Relaxed crystal structures

NaBaSb (P4/nmm), relaxed in r2SCAN+rVV10:
{"group": "P4/nmm", "origin": 2, "cell": {"a": 5.016, "c": 8.331}, "sites": [["Na", "2a", 0.75, 0.25, 0], ["Ba", "2c", 0.25, 0.25, 0.6634], ["Sb", "2c", 0.25, 0.25, 0.2404]]}

Li2BaSrSb2 (Pmn21), relaxed in r2SCAN+rVV10:
{"group": "Pmn2_1", "cell": {"a": 4.914, "b": 8.249, "c": 8.554}, "sites": [["Ba", "2a", 0, 0.7495, 0.703], ["Sr", "2a", 0, 0.2524, 0.7872], ["Li", "2a", 0, 0.9117, 0.0732], ["Li", "2a", 0, 0.4057, 0.4231], ["Sb", "2a", 0, 0.0255, 0.4024], ["Sb", "2a", 0, 0.5367, 0.0902]]}

NaBaSb (Pnma), relaxed in r2SCAN+rVV10:
{"group": "Pnma", "cell": {"a": 8.555, "b": 5.109, "c": 9.476}, "sites": [["Ba", "4c", 0.0217, 0.25, 0.694], ["Na", "4c", 0.1445, 0.25, 0.0684], ["Sb", "4c", 0.2638, 0.25, 0.3923]]}

LiBaSb (P-62m), relaxed in r2SCAN:
{"group": "P-62m", "cell": {"a": 8.243, "c": 4.977}, "sites": [["Ba", "3f", 0.5775, 0, 0], ["Li", "3g", 0.2362, 0, 0.5], ["Sb", "1a", 0, 0, 0], ["Sb", "2d", "1/3", "2/3", 0.5]]}
